Relaxed structures from a DFT study of amorphous RhAl; melt-quenched

They can include metastable forms, forms that only their symmetry keeps from distorting, and reference structures, such as a clean host or a free molecule. Many lattices were held, and may come from another functional. Learned potentials proposed many of the starting structures, and made any amorphous part.

A cell of the glass (70 Al and 70 Rh atoms), relaxed in PBEsol with its volume free:
140
Lattice="12.5101 0 0 0 12.5101 0 0 0 12.5101" pbc="T T T"
Rh 8.734 8.249 0.353
Rh 5.345 5.745 0.483
Rh 5.911 12.015 0.54
Rh 8.837 11.178 0.597
Al 1.027 0.378 0.792
Al 5.33 3.11 0.765
Rh 3.469 10.159 0.875
Rh 3.118 4.445 1.046
Al 0.802 5.487 1.047
Rh 2.754 7.385 1.087
Al 7.882 1.063 1.179
Rh 10.987 1.39 1.231
Rh 0.906 2.832 1.18
Al 5.212 8.206 1.193
Al 0.651 8.963 1.204
Rh 11.04 4.224 1.267
Rh 11.288 7.117 1.287
Rh 7.62 3.882 1.404
Al 9.15 5.834 1.409
Rh 3.477 0.347 1.735
Rh 11.979 11.328 1.981
Al 10.271 9.358 2.061
Al 7.607 9.514 2.275
Al 6.694 6.207 2.517
Al 3.012 2.639 2.719
Al 1.863 11.027 2.748
Al 5.002 10.961 2.717
Al 9.666 12.225 2.74
Al 5.542 1.209 2.758
Al 9.548 2.787 2.765
Al 4.066 6.075 2.8
Al 3.408 8.797 3.019
Rh 7.31 11.846 2.986
Rh 5.305 3.856 3.065
Al 1.274 7.158 3.098
Rh 8.78 7.424 3.108
Rh 1.144 0.92 3.24
Al 12.19 2.962 3.242
Rh 1.524 4.75 3.336
Al 11.343 5.703 3.343
Rh 12.205 8.965 3.526
Rh 5.824 8.4 3.6
Rh 7.581 1.951 3.957
Al 7.755 4.381 4.105
Rh 10.913 1.147 4.235
Rh 9.17 9.863 4.371
Al 3.251 0.238 4.451
Al 11.245 11.168 4.513
Rh 10.439 3.9 4.845
Rh 3.169 7.181 4.938
Rh 3.874 10.281 4.894
Rh 5.687 0.093 5.035
Al 3.484 4.797 4.986
Rh 5.78 5.91 5.027
Al 10.398 7.675 4.964
Al 6.683 10.391 4.968
Rh 2.592 2.59 5.181
Al 5.25 2.62 5.194
Rh 0.167 6.709 5.24
Rh 1.082 11.336 5.154
Al 7.627 7.845 5.278
Al 1.548 8.962 5.276
Rh 8.552 12.215 5.416
Al 0.565 4.184 5.48
Al 0.54 1.181 5.578
Rh 8.849 5.85 5.794
Al 5.141 8.508 6.103
Al 9.462 1.785 6.209
Rh 11.72 9.324 6.169
Rh 7.002 1.905 6.75
Al 6.862 4.452 6.785
Rh 11.196 12.257 6.771
Rh 3.984 1.005 6.927
Rh 11.719 2.65 6.916
Al 2.741 11.305 6.901
Al 11.214 5.263 6.978
Al 9.662 10.347 6.958
Rh 4.354 4.032 7.123
Rh 7.427 9.478 7.229
Al 6.909 11.964 7.223
Rh 1.712 5.495 7.278
Rh 2.98 8.771 7.292
Al 4.06 6.463 7.416
Rh 6.631 6.89 7.461
Al 1.894 2.869 7.582
Rh 9.106 3.754 7.629
Al 9.198 7.502 7.588
Al 0.479 7.765 7.593
Rh 4.871 10.753 7.849
Rh 1.154 0.465 7.889
Al 0.28 10.599 7.891
Rh 8.93 11.921 8.74
Al 11.169 1.171 8.833
Rh 10.795 8.846 8.826
Al 4.429 2.395 8.901
Al 5.305 8.495 8.872
Al 8.218 1.747 9.014
Rh 6.514 3.516 9.089
Al 3.453 0.059 9.152
Al 7.928 5.517 9.168
Rh 10.448 5.917 9.186
Rh 6.055 0.478 9.251
Rh 12.378 3.661 9.288
Al 2.98 4.723 9.286
Rh 2.356 10.399 9.449
Al 0.51 5.996 9.512
Rh 2.478 7.454 9.465
Rh 5.283 6.035 9.73
Rh 6.867 10.327 9.736
Rh 8.119 7.917 9.831
Rh 11.397 11.349 9.828
Al 9.96 3.538 9.897
Rh 2.087 2.145 9.986
Al 0.28 9.101 10.155
Al 0.97 12.488 10.288
Al 9.286 10.075 10.561
Al 4.721 10.779 10.749
Rh 9.85 1.141 10.92
Rh 4.406 3.645 11.074
Al 10.382 7.502 11.052
Al 7.686 12.255 11.068
Al 4.954 1.119 11.339
Rh 4.941 8.334 11.302
Rh 1.476 4.439 11.39
Al 6.736 4.46 11.368
Rh 7.117 2.091 11.549
Al 12.2 2.396 11.521
Al 11.563 5.129 11.5
Al 3.35 6.14 11.49
Al 2.557 8.886 11.504
Rh 9.031 5.353 11.568
Rh 0.554 7.23 11.728
Rh 3.033 12.267 11.656
Al 6.994 7.001 11.78
Rh 0.903 10.737 12.009
Al 6.913 9.788 12.105
Rh 11.11 9.47 12.168
Al 11.106 11.941 12.205
Al 2.789 2.23 12.346
Al 9.394 2.978 12.448

A cell of the glass (70 Al and 70 Rh atoms), relaxed in PBEsol with its volume free:
140
Lattice="12.52 0 0 0 12.52 0 0 0 12.52" pbc="T T T"
Al 11.661 8.41 0.03
Al 3.729 1.187 0.114
Al 9.667 4.643 0.177
Al 3.911 9.04 0.232
Rh 2.982 11.352 0.183
Al 0.885 0.779 0.334
Rh 12.074 5.762 0.338
Rh 9.453 12.44 0.523
Al 7.922 6.713 0.674
Rh 3.609 6.597 0.771
Rh 9.385 8.886 0.822
Al 0.124 3.316 0.961
Al 3.554 3.847 0.98
Al 1.307 9.774 1.148
Al 10.147 2.188 1.155
Rh 7.843 3.042 1.183
Rh 5.831 5.057 1.298
Rh 6.185 8.554 1.313
Al 5.393 11.266 1.363
Al 1.252 7.176 1.631
Al 11.036 10.789 1.66
Al 10.401 6.719 1.946
Rh 2.09 2.101 1.963
Rh 5.007 2.106 2.121
Al 7.199 0.9 2.344
Rh 1.526 4.882 2.289
Rh 7.835 10.942 2.353
Rh 0.988 11.824 2.383
Rh 11.88 1.387 2.511
Rh 11.97 8.608 2.545
Rh 11.042 4.247 2.644
Rh 8.459 5.237 2.619
Al 3.354 0.144 2.713
Al 4.08 7.932 2.686
Rh 3.474 10.217 2.867
Al 8.489 8.579 3.038
Al 9.726 0.044 3.115
Al 3.861 5.44 3.077
Al 6.49 6.654 3.218
Al 6.412 3.755 3.321
Al 8.999 2.753 3.417
Al 5.894 9.645 3.645
Rh 5.561 12.149 3.767
Al 0.471 3.161 3.898
Al 3.402 2.877 3.959
Rh 1.867 7.581 4.008
Rh 10.276 10.249 3.991
Al 12.446 5.902 4.104
Al 1.262 10.119 4.085
Rh 10.04 7.18 4.433
Rh 1.647 1.02 4.459
Al 11.961 12.326 4.467
Rh 8.017 0.694 4.698
Al 7.978 10.679 4.846
Al 9.871 4.755 4.879
Rh 2.268 4.931 4.992
Rh 4.701 6.816 4.97
Rh 10.624 1.994 5.133
Al 12.046 8.398 5.057
Al 3.62 8.912 5.124
Rh 5.773 2.238 5.247
Rh 7.343 5.158 5.181
Rh 7.323 8.074 5.172
Al 3.837 0.704 5.44
Al 4.764 4.463 5.748
Al 8.259 2.778 6.024
Rh 12.013 4.161 6.012
Rh 11.771 10.571 6.145
Rh 3.967 10.98 6.06
Al 6.129 12.2 6.167
Rh 1.607 9.198 6.445
Al 1.542 11.831 6.375
Al 9.687 12.408 6.394
Al 0.737 2.093 6.483
Rh 3.114 2.75 6.512
Al 9.582 9.197 6.455
Al 8.855 6.653 6.58
Al 2.576 6.839 6.607
Rh 0.14 6.668 6.661
Al 5.987 9.486 6.676
Al 6.143 6.491 7.044
Rh 11.874 0.383 7.318
Al 1.569 4.506 7.345
Rh 7.932 10.926 7.319
Rh 9.426 4.48 7.404
Rh 6.541 3.911 7.452
Rh 7.444 1.081 7.597
Al 5.082 1.795 7.847
Rh 4.24 8.131 7.768
Al 12.014 8.822 7.844
Al 10.63 2.378 7.872
Rh 3.948 5.097 8.049
Rh 2.909 0.498 8.14
Rh 7.742 8.208 8.145
Al 3.033 10.354 8.219
Al 11.695 4.9 8.427
Rh 10.471 7.058 8.47
Rh 10.345 10.748 8.5
Rh 0.688 10.934 8.543
Rh 5.405 11.314 8.503
Rh 1.544 7.985 8.93
Rh 0.442 2.516 8.975
Al 8.137 2.971 9.009
Al 2.886 3.012 9.228
Al 8.406 5.962 9.423
Rh 5.912 6.466 9.503
Rh 9.389 0.813 9.573
Al 5.718 3.935 9.645
Al 5.906 9.072 9.558
Rh 1.489 5.174 9.681
Al 11.923 0.185 9.761
Al 9.447 8.781 9.909
Al 6.74 0.427 9.97
Al 3.43 6.766 9.98
Rh 7.908 10.762 9.959
Rh 9.96 3.944 10.199
Rh 3.562 9.225 10.313
Rh 11.841 9.206 10.284
Rh 4.613 1.764 10.418
Al 12.218 6.769 10.377
Al 3.872 11.915 10.351
Rh 1.722 0.449 10.562
Al 1.496 10.384 10.792
Al 12.251 3.959 10.956
Al 10.112 11.184 11.011
Rh 4.124 4.673 11.207
Rh 7.479 8.229 11.247
Rh 7.387 4.779 11.393
Rh 9.902 6.79 11.444
Rh 5.554 10.606 11.512
Rh 11.392 1.736 11.643
Al 8.667 2.044 11.551
Rh 1.908 2.907 11.674
Rh 1.55 7.94 11.773
Al 5.607 6.726 11.898
Al 1.848 5.399 12.121
Al 5.863 2.946 12.232
Rh 12.248 11.325 12.169
Al 7.764 10.578 12.445
Rh 6.645 0.572 12.476

A cell of the glass (70 Al and 70 Rh atoms), relaxed in PBEsol with its volume free:
140
Lattice="12.5384 0 0 0 12.5384 0 0 0 12.5384" pbc="T T T"
Rh 1.397 0.145 0.167
Rh 2.487 4.25 0.177
Rh 10.314 11.545 0.251
Al 6.197 1.341 0.425
Al 12.231 8.194 0.416
Al 10.422 4.175 0.574
Rh 8.591 6.139 0.739
Rh 9.96 1.772 0.896
Rh 5.948 11.464 0.934
Rh 0.22 2.797 0.994
Rh 4.842 3.178 1.131
Rh 0.556 10.338 1.21
Al 2.26 8.384 1.313
Al 4.066 5.723 1.392
Al 0.833 5.583 1.467
Al 3.43 11.823 1.716
Al 8.229 12.305 1.698
Al 11.945 0.211 1.794
Al 2.59 2.197 1.781
Al 6.892 4.577 1.784
Rh 6.145 7.008 1.808
Al 5.089 9.27 1.811
Al 10.681 9.655 1.968
Al 10.589 6.678 2.117
Rh 8.017 9.541 2.067
Rh 7.334 2.064 2.461
Rh 9.224 4.12 2.72
Rh 0.234 7.878 2.849
Al 11.18 2.686 2.906
Rh 1.63 0.196 3.019
Rh 4.842 0.706 3.052
Rh 3.611 7.536 3.117
Al 8.06 6.751 3.237
Rh 3.178 4.425 3.288
Rh 12.03 5.009 3.321
Rh 9.801 0.59 3.366
Al 5.333 3.168 3.44
Al 6.362 11.089 3.426
Al 1.567 10.1 3.465
Rh 11.737 11.07 3.71
Al 9.216 10.745 3.87
Rh 0.915 2.814 3.997
Al 5.454 6.122 4.096
Rh 9.844 8.252 4.064
Rh 6.378 8.577 4.065
Rh 3.937 10.503 4.096
Al 1.634 6.106 4.27
Al 12.229 0.724 4.541
Al 3.219 2.094 4.53
Rh 7.194 4.468 4.46
Al 8.446 2.156 4.582
Al 9.946 5.401 4.694
Al 12.033 9.054 4.916
Al 2.447 12.204 5.176
Rh 6.137 1.872 5.348
Rh 1.91 8.418 5.278
Al 4.358 8.396 5.334
Rh 10.724 2.671 5.405
Rh 7.697 11.91 5.398
Rh 11.996 6.74 5.488
Al 5.097 12.248 5.583
Rh 3.685 6.108 5.726
Al 10.112 0.092 5.783
Al 0.032 4.366 5.827
Rh 8.003 6.696 5.849
Al 8.016 9.256 5.766
Al 4.769 3.842 5.95
Rh 0.586 10.883 6.229
Al 1.092 1.846 6.259
Rh 10.284 10.251 6.291
Rh 5.777 10.059 6.473
Rh 2.402 3.77 6.557
Al 8.326 3.967 6.576
Al 10.072 7.741 6.619
Al 2.985 10.183 6.696
Rh 3.595 1.197 6.901
Rh 8.514 1.483 7.011
Rh 10.437 5.068 7.088
Al 6.076 7.604 7.218
Rh 6.215 5.17 7.342
Rh 1.4 6.182 7.291
Al 0.515 8.579 7.329
Rh 11.868 0.719 7.407
Al 8.556 11.314 7.681
Al 6.275 2.404 7.79
Rh 3.546 8.109 7.77
Al 1.86 12.263 7.888
Rh 6.271 12.485 7.96
Al 10.474 2.719 8.057
Al 3.762 5.692 8.195
Rh 8.357 8.622 8.254
Al 8.4 6.087 8.395
Rh 11.433 7.136 8.479
Al 11.786 10.942 8.456
Rh 4.209 3.323 8.611
Al 12.451 4.809 8.606
Al 1.821 2.43 8.654
Rh 4.096 11.146 8.665
Al 6.17 9.729 8.888
Rh 8.167 3.545 9.035
Rh 1.562 9.989 9.094
Al 8.13 0.939 9.357
Al 4.197 1.006 9.376
Al 1.369 7.241 9.482
Al 6.003 4.614 9.713
Rh 5.818 7.174 9.698
Rh 10.414 0.049 9.93
Rh 0.648 0.289 9.867
Rh 12.127 2.67 9.894
Rh 2.037 4.6 9.893
Rh 10.366 4.898 9.927
Rh 7.896 11.064 9.94
Al 3.869 8.926 10.078
Al 9.747 7.405 10.306
Rh 6.192 2.057 10.431
Al 9.979 10.126 10.455
Rh 11.976 8.724 10.565
Al 2.659 11.719 10.642
Al 9.685 2.556 10.875
Al 3.733 6.017 10.924
Al 5.813 12.064 10.867
Al 8.219 5.195 11.066
Al 4.196 3.31 11.189
Rh 5.862 9.647 11.336
Al 1.722 2.189 11.393
Al 12.337 11.083 11.351
Al 0.107 4.527 11.482
Al 1.66 9.175 11.476
Rh 8.177 0.503 11.805
Al 11.711 1.125 11.855
Rh 1.475 6.737 11.893
Rh 3.984 0.852 12.007
Al 7.027 7.637 12.033
Rh 5.849 5.318 12.074
Rh 11.095 6.271 12.149
Al 7.989 10.455 12.312
Rh 4.224 7.789 12.44
Rh 3.508 10.365 12.432
Rh 7.882 3.253 12.474
Rh 9.677 8.651 12.47
